Relaxed structures: Pm-3m PrCd(110) on P63/mmc K3Sb(10-10)

6 cells of PrCd(110) on 2 of K3Sb(10-10), with [1-10] along [0001]; the film is strained by +4.4% and −1.8% in the plane and −2.4% along its normal. The learned potential PET-MAD placed the film on the substrate, for up to three pairs of terminations. DFT then relaxed up to 6 Å on each side of the interface, with the rest of the substrate held and the rest of the film rigid, and the same atoms of each slab alone.

The interface (30 Cd, 60 K, 30 Pr and 20 Sb atoms), relaxed in r2SCAN+rVV10:
140
Lattice="0 10.6928 0 -12.0602 0 0 0 0 51.84" pbc="T T F"
K -9.04 8.029 6.594
K -3.01 8.029 6.594
K -6.031 0.823 8.34
K -0.001 0.823 8.34
K -6.033 4.524 8.338
K -0.003 4.524 8.338
Sb -12.058 8.022 8.428
Sb -6.028 8.022 8.428
Sb -9.048 2.672 9.922
Sb -3.018 2.672 9.922
K -9.053 6.234 10.11
K -3.023 6.234 10.11
K -9.048 9.802 10.115
K -3.018 9.802 10.115
K -6.031 2.67 11.766
K -0.001 2.67 11.766
K -6.03 8.012 11.887
K 0 8.012 11.887
K -9.045 0.888 13.576
K -3.015 0.888 13.576
K -9.045 4.459 13.576
K -3.015 4.459 13.576
Sb -9.045 8.02 13.576
Sb -3.015 8.02 13.576
Sb -6.03 2.673 15.316
Sb 0 2.673 15.316
K -6.03 6.234 15.316
K 0 6.234 15.316
K -6.03 9.805 15.316
K 0 9.805 15.316
K -9.045 2.673 17.057
K -3.015 2.673 17.057
K -9.045 8.02 17.057
K -3.015 8.02 17.057
K -6.03 0.888 18.798
K 0 0.888 18.798
K -6.03 4.459 18.798
K 0 4.459 18.798
Sb -6.03 8.02 18.798
Sb 0 8.02 18.798
Sb -9.045 2.673 20.539
Sb -3.015 2.673 20.539
K -9.045 6.234 20.539
K -3.015 6.234 20.539
K -9.045 9.805 20.539
K -3.015 9.805 20.539
K -6.03 2.673 22.279
K 0 2.673 22.279
K -6.03 8.02 22.279
K 0 8.02 22.279
K -9.045 0.888 24.02
K -3.015 0.888 24.02
K -9.045 4.459 24.02
K -3.015 4.459 24.02
Sb -9.045 8.02 24.02
Sb -3.015 8.02 24.02
Sb -6.03 2.673 25.761
Sb 0 2.673 25.761
K -6.03 6.234 25.761
K 0 6.234 25.761
K -6.03 9.805 25.761
K 0 9.805 25.761
K -2.849 1.542 27.517
K -9.075 8.223 27.533
K -2.936 8.176 27.6
K -9.072 2.734 27.717
K -4.502 4.67 28.25
K -0.308 3.955 28.829
Sb -5.998 7.902 29.242
Sb -12.056 7.584 29.276
K -6.166 1.188 29.508
K -9.038 6.245 30.625
Sb -3.057 2.729 30.801
K -0.121 0.144 30.881
K -2.958 6.415 31.222
K -6.152 4.754 31.437
K -8.487 9.79 31.365
K -3.81 9.933 31.422
Sb -9.254 2.629 31.466
K -12.007 4.934 31.744
Pr -3.251 2.46 33.969
Pr -11.18 2.308 34.227
Pr -7.417 2.342 34.189
Cd -9.28 5.19 34.289
Cd -1.316 10.435 34.441
Pr -11.38 7.791 34.475
Cd -5.318 10.48 34.522
Pr -7.213 7.738 34.582
Cd -5.269 5.039 34.65
Cd -1.331 5.082 34.699
Cd -9.312 10.304 34.674
Pr -3.298 7.756 34.808
Cd -5.292 2.417 36.782
Cd -1.306 2.452 36.801
Cd -9.306 2.312 37.002
Pr -11.222 5.027 37.02
Pr -7.397 5.043 37.062
Cd -9.356 7.826 37.062
Pr -7.264 10.442 37.137
Pr -3.289 10.439 37.078
Pr -11.418 10.465 37.113
Pr -3.312 5.061 37.196
Cd -5.37 7.7 37.228
Cd -1.172 7.661 37.173
Pr -11.33 2.406 39.755
Pr -7.31 2.406 39.755
Pr -3.29 2.406 39.755
Cd -9.32 5.08 39.755
Cd -5.3 5.08 39.755
Cd -1.28 5.08 39.755
Pr -11.33 7.753 39.755
Pr -7.31 7.753 39.755
Pr -3.29 7.753 39.755
Cd -9.32 10.426 39.755
Cd -5.3 10.426 39.755
Cd -1.28 10.426 39.755
Pr -11.333 5.075 42.394
Pr -7.313 5.075 42.394
Pr -3.293 5.075 42.394
Pr -11.333 10.421 42.394
Pr -7.313 10.421 42.394
Pr -3.293 10.421 42.394
Cd -9.315 2.405 42.687
Cd -5.295 2.405 42.687
Cd -1.275 2.405 42.687
Cd -9.315 7.751 42.687
Cd -5.295 7.751 42.687
Cd -1.275 7.751 42.687
Cd -9.318 5.076 45.013
Cd -5.298 5.076 45.013
Cd -1.278 5.076 45.013
Cd -9.318 10.423 45.013
Cd -5.298 10.423 45.013
Cd -1.278 10.423 45.013
Pr -11.331 2.4 45.291
Pr -7.311 2.4 45.291
Pr -3.291 2.4 45.291
Pr -11.331 7.746 45.291
Pr -7.311 7.746 45.291
Pr -3.291 7.746 45.291

The strained slab of Pm-3m PrCd(110) alone (30 Cd and 30 Pr atoms), relaxed in r2SCAN+rVV10:
60
Lattice="0 10.6928 0 -12.0602 0 0 0 0 25.6" pbc="T T F"
Pr -11.364 2.404 7.495
Pr -7.344 2.404 7.495
Pr -3.324 2.404 7.495
Pr -11.364 7.75 7.495
Pr -7.344 7.75 7.495
Pr -3.324 7.75 7.495
Cd -9.354 5.078 7.594
Cd -5.334 5.078 7.594
Cd -1.314 5.078 7.594
Cd -9.354 10.424 7.594
Cd -5.334 10.424 7.594
Cd -1.314 10.424 7.594
Cd -9.354 2.402 10.072
Cd -5.334 2.402 10.072
Cd -1.314 2.402 10.072
Cd -9.354 7.749 10.072
Cd -5.334 7.749 10.072
Cd -1.314 7.749 10.072
Pr -11.364 5.076 10.167
Pr -7.344 5.076 10.167
Pr -3.324 5.076 10.167
Pr -11.364 10.422 10.167
Pr -7.344 10.422 10.167
Pr -3.324 10.422 10.167
Pr -11.364 2.406 12.799
Pr -7.344 2.406 12.799
Pr -3.324 2.406 12.799
Cd -9.354 5.079 12.799
Cd -5.334 5.079 12.799
Cd -1.314 5.079 12.799
Pr -11.364 7.752 12.799
Pr -7.344 7.752 12.799
Pr -3.324 7.752 12.799
Cd -9.354 10.425 12.799
Cd -5.334 10.425 12.799
Cd -1.314 10.425 12.799
Pr -11.367 5.074 15.438
Pr -7.347 5.074 15.438
Pr -3.327 5.074 15.438
Pr -11.367 10.42 15.438
Pr -7.347 10.42 15.438
Pr -3.327 10.42 15.438
Cd -9.349 2.404 15.731
Cd -5.329 2.404 15.731
Cd -1.309 2.404 15.731
Cd -9.349 7.75 15.731
Cd -5.329 7.75 15.731
Cd -1.309 7.75 15.731
Cd -9.352 5.075 18.056
Cd -5.332 5.075 18.056
Cd -1.312 5.075 18.056
Cd -9.352 10.422 18.056
Cd -5.332 10.422 18.056
Cd -1.312 10.422 18.056
Pr -11.365 2.399 18.335
Pr -7.345 2.399 18.335
Pr -3.325 2.399 18.335
Pr -11.365 7.745 18.335
Pr -7.345 7.745 18.335
Pr -3.325 7.745 18.335
